Relaxed surfaces of Si (Fd-3m)

Miller indices refer to the conventional cell with roughly a = 5.4 Å. A slab's termination, or an adsorbate's site, needn't be the most stable one. Unless it was free, the lattice is the bulk crystal's, which may come from another functional.

A (100) slab (Si16), relaxed in r2SCAN:
16
Lattice="3.8497 0 0 0 7.6994 0 0 0 23.2475" pbc="T T F"
Si 3.839 1.39 6.856
Si 3.839 3.601 7.431
Si 1.914 1.054 8.225
Si 1.914 4.677 8.16
Si 1.914 6.687 9.433
Si 1.914 2.858 9.748
Si 3.839 6.649 10.829
Si 3.839 2.938 11.081
Si 3.839 0.878 12.181
Si 3.839 4.867 12.433
Si 1.914 0.958 13.514
Si 1.914 4.829 13.829
Si 1.914 2.762 15.037
Si 1.914 6.839 15.102
Si 3.839 0.215 15.831
Si 3.839 2.426 16.406

A (100) slab with CO added as an adsorbate (COSi32), relaxed in r2SCAN with the first 16 atoms held:
34
Lattice="7.6994 0 0 0 7.6994 0 0 0 23.2475" pbc="T T F"
Si 3.839 1.39 5.606
Si 7.688 1.39 5.606
Si 3.839 3.601 6.181
Si 7.688 3.601 6.181
Si 1.914 4.677 6.91
Si 5.764 4.677 6.91
Si 1.914 1.054 6.975
Si 5.764 1.054 6.975
Si 1.914 6.687 8.183
Si 5.764 6.687 8.183
Si 1.914 2.858 8.498
Si 5.764 2.858 8.498
Si 3.839 6.649 9.579
Si 7.688 6.649 9.579
Si 3.839 2.938 9.831
Si 7.688 2.938 9.831
Si 3.839 0.876 10.922
Si 7.689 0.888 10.936
Si 3.839 4.856 11.181
Si 7.689 4.869 11.187
Si 1.918 0.89 12.26
Si 5.761 0.889 12.259
Si 1.921 4.862 12.584
Si 5.757 4.861 12.583
Si 1.809 2.753 13.714
Si 5.87 2.752 13.712
Si 2.036 6.859 13.88
Si 5.645 6.859 13.879
Si 7.69 0.046 14.548
Si 3.839 1.982 14.713
Si 7.689 2.282 15.169
Si 3.841 7.352 15.388
C 3.841 2.893 16.326
O 3.838 3.476 17.302

A (100) slab (Si32), relaxed in r2SCAN with the first 16 atoms held:
32
Lattice="7.6994 0 0 0 7.6994 0 0 0 23.2475" pbc="T T F"
Si 3.839 1.39 5.606
Si 7.688 1.39 5.606
Si 3.839 3.601 6.181
Si 7.688 3.601 6.181
Si 1.914 4.677 6.91
Si 5.764 4.677 6.91
Si 1.914 1.054 6.975
Si 5.764 1.054 6.975
Si 1.914 6.687 8.183
Si 5.764 6.687 8.183
Si 1.914 2.858 8.498
Si 5.764 2.858 8.498
Si 3.839 6.649 9.579
Si 7.688 6.649 9.579
Si 3.839 2.938 9.831
Si 7.688 2.938 9.831
Si 3.838 0.891 10.93
Si 7.688 0.875 10.926
Si 3.838 4.872 11.186
Si 7.688 4.853 11.185
Si 1.911 0.895 12.266
Si 5.766 0.895 12.265
Si 1.912 4.851 12.584
Si 5.765 4.851 12.584
Si 2.012 2.768 13.753
Si 5.664 2.768 13.752
Si 1.806 6.847 13.874
Si 5.873 6.848 13.872
Si 7.688 1.9 14.519
Si 3.84 0.04 14.575
Si 3.838 2.279 15.201
Si 7.69 7.405 15.307

A (211) slab (Si28), relaxed in r2SCAN:
28
Lattice="3.8471 0 0 0 9.4234 0 0 0 29.2679" pbc="T T F"
Si 2.885 1.241 7.722
Si 0.962 6.894 7.849
Si 0.962 9.319 7.989
Si 2.885 5.927 8.84
Si 2.885 3.385 9.029
Si 0.962 0.452 10.298
Si 0.962 2.805 10.269
Si 2.885 6.616 11.172
Si 2.885 8.989 11.323
Si 0.962 5.916 12.352
Si 0.962 3.579 12.459
Si 2.885 2.747 13.527
Si 2.885 0.374 13.559
Si 0.962 6.683 14.589
Si 0.962 9.023 14.679
Si 2.885 3.536 15.741
Si 2.885 5.909 15.709
Si 0.962 2.703 16.809
Si 0.962 0.366 16.916
Si 2.885 6.717 17.945
Si 2.885 9.09 18.096
Si 0.962 3.477 18.999
Si 0.962 5.83 18.97
Si 2.885 2.898 20.239
Si 2.885 0.355 20.428
Si 0.962 6.387 21.279
Si 0.962 8.812 21.419
Si 2.885 5.041 21.546

A (211) slab (Si28), relaxed in r2SCAN:
28
Lattice="3.8471 0 0 0 9.4234 0 0 0 29.2679" pbc="T T F"
Si 2.885 1.49 7.228
Si 0.962 0.207 7.821
Si 0.962 7.336 8.377
Si 2.885 3.354 8.949
Si 2.885 6.006 8.923
Si 0.962 0.385 10.227
Si 0.962 2.786 10.213
Si 2.885 6.65 11.25
Si 2.885 9.016 11.32
Si 0.962 3.547 12.427
Si 0.962 5.89 12.384
Si 2.885 0.392 13.546
Si 2.885 2.752 13.525
Si 0.962 6.678 14.611
Si 0.962 9.028 14.657
Si 2.885 3.53 15.743
Si 2.885 5.89 15.722
Si 0.962 2.735 16.841
Si 0.962 0.392 16.883
Si 2.885 6.689 17.948
Si 2.885 9.056 18.018
Si 0.962 5.898 19.041
Si 0.962 3.497 19.055
Si 2.885 0.276 20.345
Si 2.885 2.928 20.319
Si 0.962 8.37 20.891
Si 0.962 6.075 21.447
Si 2.885 4.792 22.04

A (210) slab (Si52), relaxed in r2SCAN:
52
Lattice="5.4406 0 0 0 12.1656 0 0 0 29.5353" pbc="T T F"
Si 0.09 6.962 7.057
Si 0.538 2.679 7.734
Si 5.003 4.855 7.95
Si 3.765 8.537 8.033
Si 3.114 10.832 8.159
Si 4.664 0.624 8.626
Si 1.89 7.131 8.612
Si 3.102 5.168 9.227
Si 0.923 11.22 9.278
Si 1.836 3.223 9.721
Si 4.845 9.499 9.955
Si 3.366 1.484 10.451
Si 0.659 7.591 10.561
Si 4.662 5.75 11.025
Si 2.04 11.883 11.222
Si 0.622 3.925 11.635
Si 3.415 10.063 11.778
Si 4.696 2.134 12.288
Si 2.039 8.218 12.369
Si 3.39 6.373 12.931
Si 0.601 0.313 12.969
Si 1.986 4.559 13.471
Si 4.732 10.639 13.626
Si 3.333 2.736 14.112
Si 0.678 8.828 14.205
Si 1.986 0.912 14.768
Si 4.75 6.995 14.768
Si 0.678 5.163 15.33
Si 3.333 11.254 15.424
Si 4.732 3.351 15.909
Si 1.986 9.431 16.064
Si 0.601 1.511 16.567
Si 3.39 7.617 16.604
Si 2.039 5.773 17.166
Si 4.696 11.857 17.247
Si 3.415 3.928 17.757
Si 0.622 10.065 17.901
Si 2.04 2.107 18.313
Si 4.662 8.24 18.51
Si 0.659 6.399 18.974
Si 3.366 0.341 19.085
Si 4.845 4.491 19.581
Si 1.836 10.768 19.814
Si 0.923 2.771 20.258
Si 3.102 8.823 20.308
Si 4.664 1.201 20.909
Si 1.89 6.859 20.923
Si 3.114 3.158 21.376
Si 3.765 5.454 21.503
Si 5.003 9.135 21.585
Si 0.538 11.311 21.802
Si 0.09 7.029 22.479

A (211) slab (Si56), relaxed in r2SCAN:
56
Lattice="7.6942 0 0 0 9.4234 0 0 0 28.1573" pbc="T T F"
Si 2.877 0.282 6.62
Si 6.032 2.737 6.898
Si 6.669 0.612 7.387
Si 3.761 2.24 7.37
Si 0.895 6.643 7.6
Si 1.01 9.009 7.931
Si 4.706 8.957 7.912
Si 4.792 6.716 8.456
Si 2.711 5.887 8.925
Si 6.682 3.542 9.041
Si 6.865 5.893 9.042
Si 2.867 3.544 9.072
Si 0.929 2.714 10.115
Si 0.971 0.372 10.155
Si 4.835 0.404 10.174
Si 4.804 2.781 10.239
Si 2.922 6.681 11.208
Si 6.74 6.677 11.29
Si 2.904 9.036 11.268
Si 6.748 9.027 11.285
Si 0.956 3.532 12.35
Si 0.997 5.889 12.353
Si 4.806 5.887 12.375
Si 4.796 3.536 12.456
Si 2.893 0.393 13.496
Si 6.745 0.392 13.502
Si 2.86 2.746 13.517
Si 6.743 2.747 13.505
Si 0.99 6.674 14.585
Si 4.782 6.679 14.594
Si 0.976 9.028 14.602
Si 4.816 9.034 14.604
Si 6.73 5.887 15.634
Si 2.884 3.533 15.748
Si 6.743 3.537 15.724
Si 2.882 5.892 15.761
Si 0.987 0.392 16.822
Si 4.831 0.391 16.828
Si 0.956 2.742 16.848
Si 4.831 2.746 16.853
Si 6.75 6.642 17.853
Si 6.764 9.019 17.922
Si 2.868 6.708 17.994
Si 2.906 9.051 17.952
Si 4.815 5.875 19.018
Si 1.126 3.536 19.097
Si 4.671 3.529 19.132
Si 0.928 5.886 19.067
Si 6.749 2.706 19.653
Si 2.957 0.417 20.176
Si 6.65 0.462 20.185
Si 2.876 2.785 20.501
Si 5.704 7.185 20.724
Si 0.922 8.816 20.718
Si 0.279 6.693 21.206
Si 4.822 9.141 21.488

A (210) slab (Si26), relaxed in r2SCAN:
26
Lattice="5.4406 0 0 -2.7203 6.0828 0 0 0 28.927" pbc="T T F"
Si 2.904 0.87 6.985
Si -0.207 4.802 7.805
Si 0.926 2.553 8.023
Si 4.701 0.949 8.598
Si -2.08 5.138 9.22
Si 2.063 3.312 9.933
Si 3.452 1.507 10.531
Si -0.69 5.785 11.071
Si 0.668 3.959 11.713
Si -0.662 2.128 12.363
Si 0.697 0.296 12.936
Si 2.031 4.568 13.541
Si 3.389 2.744 14.162
Si 2.051 0.906 14.765
Si 0.689 5.165 15.386
Si -0.697 3.354 15.991
Si 0.662 1.521 16.564
Si 2.053 5.774 17.214
Si 3.41 3.947 17.856
Si 1.988 2.143 18.396
Si 3.377 0.338 18.994
Si -0.64 4.594 19.707
Si 0.74 2.701 20.329
Si 4.514 1.097 20.904
Si 2.927 4.93 21.122
Si 2.537 2.779 21.942

A (100) slab (Si32), relaxed in r2SCAN with the first 8 atoms held:
32
Lattice="3.8471 0 0 0 7.6942 0 0 0 34.1224" pbc="T T F"
Si 1.924 2.885 15.021
Si 1.924 6.732 15.021
Si 0 2.885 16.381
Si 0 6.732 16.381
Si 0 0.962 17.741
Si 0 4.809 17.741
Si 1.924 0.962 19.101
Si 1.924 4.809 19.101
Si 0 1.449 6.792
Si 0 3.635 7.455
Si 1.924 1.075 8.15
Si 1.924 4.701 8.206
Si 1.924 6.753 9.429
Si 1.924 2.82 9.721
Si 0 6.729 10.835
Si 0 2.892 11.046
Si 0 0.919 12.297
Si 0 4.857 12.303
Si 1.924 0.941 13.659
Si 1.924 4.829 13.661
Si 1.924 2.906 20.464
Si 1.924 6.712 20.461
Si 0 2.928 21.825
Si 0 6.685 21.82
Si 0 0.955 23.077
Si 0 4.813 23.287
Si 1.924 1.027 24.401
Si 1.924 4.788 24.693
Si 1.924 6.84 25.917
Si 1.924 2.773 25.972
Si 0 0.212 26.668
Si 0 2.398 27.33
